Relaxed point defects in Tb4Zr2N5 (P-3m1)

Each is one defect in a periodic cell, named by the atoms that it adds and removes. Nearby atoms may have rearranged, and its site needn't be the most stable one. Unless it was free, the lattice is the bulk crystal's, which may come from another functional.

O in place of one N atom (N44OTb36Zr18), relaxed in r2SCAN:
99
Lattice="-10.1619 0 0 5.081 -8.8005 0 0 0 16.9" pbc="T T T"
N -3.397 -5.884 0
N 0 -5.867 -0.001
N 3.397 -5.884 0
N -5.081 -2.933 0.001
N -1.684 -2.917 0
N 1.684 -2.917 0
N -6.794 0 0
N -3.368 0 0
O 0 0 0
Tb -1.693 -6.844 1.432
Tb 1.693 -6.844 1.432
Tb -6.775 -3.911 1.429
Tb -3.387 -3.911 1.429
Tb 0 -3.912 1.432
Tb -5.081 -0.977 1.429
Tb -5.081 -6.819 1.458
Tb -8.446 -0.991 1.458
Tb -1.716 -0.991 1.458
N -3.393 -7.826 2.888
N 0 -7.823 2.898
N 3.393 -7.826 2.888
N -5.081 -4.9 2.883
N -1.694 -4.889 2.898
N 1.694 -4.889 2.898
N -6.784 -1.95 2.883
N -3.378 -1.95 2.883
N 0 -1.949 2.888
Zr -1.693 -8.796 4.181
Zr 1.693 -8.796 4.181
Zr -3.383 -5.868 4.181
Zr 0 -5.867 4.18
Zr 3.383 -5.868 4.181
Zr -5.081 -2.933 4.172
Zr -1.69 -2.937 4.181
Zr 1.69 -2.937 4.181
Zr 0 0 4.184
N -5.081 -6.844 5.419
N -1.693 -6.845 5.418
N 1.693 -6.845 5.418
N -6.773 -3.91 5.416
N -3.389 -3.91 5.416
N 0 -3.912 5.418
N -8.467 -0.978 5.419
N -5.081 -0.98 5.416
N -1.695 -0.978 5.419
Tb -3.389 -7.823 6.825
Tb 0 -7.824 6.824
Tb 3.389 -7.823 6.825
Tb -5.081 -4.889 6.818
Tb -1.695 -4.889 6.824
Tb 1.695 -4.889 6.824
Tb -6.775 -1.955 6.818
Tb -3.387 -1.955 6.818
Tb 0 -1.954 6.825
Tb -5.081 -6.846 10.075
Tb -1.694 -6.845 10.082
Tb 1.694 -6.845 10.082
Tb -6.776 -3.912 10.076
Tb -3.386 -3.912 10.076
Tb 0 -3.911 10.082
Tb -8.47 -0.977 10.075
Tb -5.081 -0.977 10.076
Tb -1.692 -0.977 10.075
N -3.386 -7.822 11.481
N 0 -7.821 11.484
N 3.386 -7.822 11.481
N -5.081 -4.889 11.482
N -1.692 -4.89 11.484
N 1.692 -4.89 11.484
N -6.774 -1.956 11.482
N -3.388 -1.956 11.482
N 0 -1.957 11.481
Zr -6.771 -5.864 12.719
Zr -3.391 -5.864 12.719
Zr 0 -5.867 12.728
Zr -8.464 -2.932 12.719
Zr -5.081 -2.933 12.72
Zr -1.698 -2.932 12.719
Zr -6.774 -0.005 12.719
Zr -3.388 -0.005 12.719
Zr 0 0 12.716
N -5.081 -6.851 14.012
N -1.703 -6.85 14.017
N 1.703 -6.85 14.017
N -6.775 -3.911 14.002
N -3.387 -3.911 14.002
N 0 -3.9 14.017
N -8.474 -0.975 14.012
N -5.081 -0.978 14.002
N -1.688 -0.975 14.012
Tb -3.365 -7.81 15.442
Tb 3.365 -7.81 15.442
Tb 0 -1.982 15.442
Tb 0 -7.823 15.471
Tb -5.081 -4.888 15.468
Tb -1.694 -4.889 15.471
Tb 1.694 -4.889 15.471
Tb -6.774 -1.956 15.468
Tb -3.388 -1.956 15.468
